Relaxed point defects in Zr5Sb2Zn (Pnma)

Each is one defect in a periodic cell, named by the atoms that it adds and removes. Nearby atoms may have rearranged, and its site needn't be the most stable one. Unless it was free, the lattice is the bulk crystal's, which may come from another functional.

One Zr vacancy (Sb16Zn8Zr39), relaxed in r2SCAN+rVV10:
63
Lattice="0 -8.6305 -7.349 10.8629 0 7.349 21.7257 -17.2609 14.698" pbc="T T T"
Zr 5.433 -10.793 -3.503
Sb 3.509 -8.597 -3.166
Zr 6.099 -8.198 -1.377
Sb 8.94 -12.99 -0.516
Sb 9.033 -8.526 -0.504
Zr 10.863 -15.103 0.163
Zn 5.11 -6.473 0.732
Zr 7.692 -10.76 1.085
Zr 7.804 -6.473 1.179
Zr 4.798 -3.888 1.379
Zr 10.223 -12.504 2.291
Zr 10.226 -9.069 2.295
Zr 13.226 -15.103 2.483
Zr 13.114 -10.766 2.529
Zn 10.528 -6.473 2.858
Sb 7.359 -4.268 3.171
Zr 16.296 -19.413 3.846
Sb 14.353 -17.224 4.174
Sb 14.353 -12.982 4.174
Zn 11.203 -10.84 4.403
Zr 8.634 -6.473 4.756
Zr 8.486 -2.134 4.89
Zr 11.502 -8.222 5.042
Zr 11.502 -4.724 5.042
Zr 16.935 -16.826 5.969
Zr 16.935 -13.381 5.969
Zr 13.914 -10.819 6.174
Zr 14.051 -6.473 6.217
Zn 16.617 -10.788 6.606
Sb 19.895 -21.681 6.845
Sb 19.803 -17.216 6.833
Zr 10.869 -2.163 7.17
Sb 12.796 -8.67 7.847
Sb 12.796 -4.276 7.847
Zn 15.985 -15.103 8.086
Zr 18.555 -19.447 8.434
Zr 18.678 -15.103 8.535
Zr 15.627 -12.508 8.71
Zr 15.661 -9.057 8.728
Zr 21.088 -21.137 9.644
Zr 21.086 -17.702 9.64
Zr 24.068 -23.734 9.858
Zr 23.977 -19.44 9.878
Zn 21.394 -15.103 10.293
Sb 18.216 -12.889 10.496
Sb 18.222 -8.678 10.52
Zr 16.289 -6.473 10.861
Sb 25.235 -21.61 11.532
Zn 22.066 -19.367 11.752
Zr 19.436 -15.103 12.111
Zr 19.349 -10.811 12.239
Zr 22.369 -16.773 12.45
Zr 22.369 -13.434 12.45
Zr 27.825 -22.008 13.321
Zr 24.777 -19.388 13.523
Zr 24.933 -15.103 13.58
Zn 27.48 -19.419 13.955
Zr 21.732 -10.782 14.519
Sb 23.567 -17.22 15.204
Sb 23.567 -12.986 15.204
Zr 26.49 -17.698 16.059
Sb 29.078 -17.318 17.845
Zr 27.158 -15.103 18.19

One Zn vacancy (Sb16Zn7Zr40), relaxed in r2SCAN+rVV10:
63
Lattice="0 -8.6305 -7.349 10.8629 0 7.349 21.7257 -17.2609 14.698" pbc="T T T"
Zr 5.446 -10.778 -3.496
Sb 3.495 -8.597 -3.172
Zr 6.095 -8.19 -1.404
Sb 8.915 -12.99 -0.505
Sb 8.946 -8.57 -0.527
Zr 10.826 -15.103 0.195
Zn 5.152 -6.473 0.699
Zr 7.701 -10.791 1.123
Zr 7.828 -6.473 1.197
Zr 4.794 -3.888 1.382
Zr 10.253 -12.74 2.334
Zr 10.231 -9.07 2.297
Zr 13.005 -15.103 2.605
Zr 13.102 -10.817 2.564
Zn 10.528 -6.473 2.936
Sb 7.368 -4.271 3.171
Zr 16.309 -19.428 3.853
Sb 14.375 -17.222 4.176
Sb 14.375 -12.985 4.176
Zn 11.177 -10.782 4.41
Zr 8.611 -6.473 4.796
Zr 8.499 -2.142 4.869
Zr 11.491 -8.196 5.077
Zr 11.491 -4.75 5.077
Zr 16.911 -16.825 5.952
Zr 16.911 -13.381 5.952
Zr 13.919 -10.774 6.163
Zr 14.072 -6.473 6.222
Zn 16.629 -10.778 6.617
Sb 19.809 -21.637 6.822
Sb 19.778 -17.217 6.844
Zr 10.856 -2.187 7.216
Zr 21.745 -23.734 7.513
Sb 12.791 -8.628 7.878
Sb 12.791 -4.318 7.878
Zn 15.878 -15.103 8.087
Zr 18.564 -19.416 8.472
Zr 18.54 -15.103 8.455
Zr 15.664 -12.5 8.73
Zr 15.657 -9.057 8.731
Zr 21.093 -21.136 9.646
Zr 21.116 -17.467 9.683
Zr 24.089 -23.734 9.832
Zr 23.965 -19.39 9.913
Sb 18.235 -12.936 10.501
Sb 18.231 -8.674 10.52
Zr 16.278 -6.473 10.816
Sb 25.221 -21.61 11.526
Zn 22.039 -19.425 11.759
Zr 19.728 -15.103 11.946
Zr 19.362 -10.803 12.218
Zr 22.395 -16.853 12.433
Zr 22.395 -13.354 12.433
Zr 27.821 -22.017 13.294
Zr 24.782 -19.432 13.512
Zr 24.872 -15.103 13.561
Zn 27.492 -19.428 13.966
Zr 21.719 -10.759 14.565
Sb 23.657 -17.324 15.22
Sb 23.657 -12.883 15.22
Zr 26.526 -17.707 16.079
Sb 29.097 -17.271 17.85
Zr 27.144 -15.103 18.196

One Sb vacancy (Sb15Zn8Zr40, net moment 2 μB), relaxed in r2SCAN+rVV10:
63
Lattice="0 -8.6305 -7.349 10.8629 0 7.349 21.7257 -17.2609 14.698" pbc="T T T"
Zr 5.431 -10.786 -3.488
Sb 3.483 -8.585 -3.153
Zr 6.034 -8.196 -1.36
Sb 9.011 -13.049 -0.488
Sb 8.916 -8.583 -0.496
Zr 11.015 -15.269 0.21
Zn 5.077 -6.476 0.75
Zr 7.691 -10.822 1.112
Zr 7.803 -6.432 1.18
Zr 4.805 -3.86 1.388
Zr 10.25 -12.539 2.3
Zr 10.215 -9.052 2.299
Zr 13.268 -15.059 2.453
Zr 13.111 -10.795 2.549
Zn 10.523 -6.445 2.919
Sb 7.369 -4.271 3.18
Zr 16.282 -19.414 3.848
Sb 14.326 -17.217 4.143
Sb 14.371 -12.969 4.208
Zn 11.187 -10.786 4.408
Zr 8.605 -6.498 4.784
Zr 8.493 -2.164 4.895
Zr 11.48 -8.182 5.007
Zr 11.508 -4.783 5.068
Zr 16.937 -16.827 5.961
Zr 16.968 -13.387 5.986
Zr 13.912 -10.718 6.19
Zr 14.022 -6.489 6.239
Zn 16.624 -10.796 6.618
Sb 19.855 -21.565 6.838
Sb 19.822 -17.224 6.857
Zr 10.862 -2.143 7.183
Zr 21.731 -23.744 7.517
Sb 12.79 -4.271 7.845
Zn 15.971 -15.104 8.093
Zr 18.544 -19.422 8.473
Zr 18.679 -15.12 8.555
Zr 15.65 -12.507 8.729
Zr 15.537 -9.075 8.692
Zr 21.107 -21.111 9.625
Zr 21.036 -17.738 9.686
Zr 24.103 -23.729 9.81
Zr 23.972 -19.436 9.892
Zn 21.414 -15.134 10.291
Sb 18.224 -12.902 10.527
Sb 18.188 -8.673 10.483
Zr 16.277 -6.465 10.851
Sb 25.221 -21.621 11.535
Zn 22.077 -19.442 11.786
Zr 19.482 -15.087 12.151
Zr 19.355 -10.756 12.215
Zr 22.353 -16.832 12.393
Zr 22.375 -13.373 12.403
Zr 27.806 -22.013 13.333
Zr 24.792 -19.42 13.505
Zr 24.917 -15.112 13.572
Zn 27.491 -19.415 13.957
Zr 21.851 -10.663 14.565
Sb 23.665 -17.305 15.2
Sb 23.658 -12.906 15.187
Zr 26.525 -17.696 16.081
Sb 29.068 -17.304 17.892
Zr 27.147 -15.104 18.211
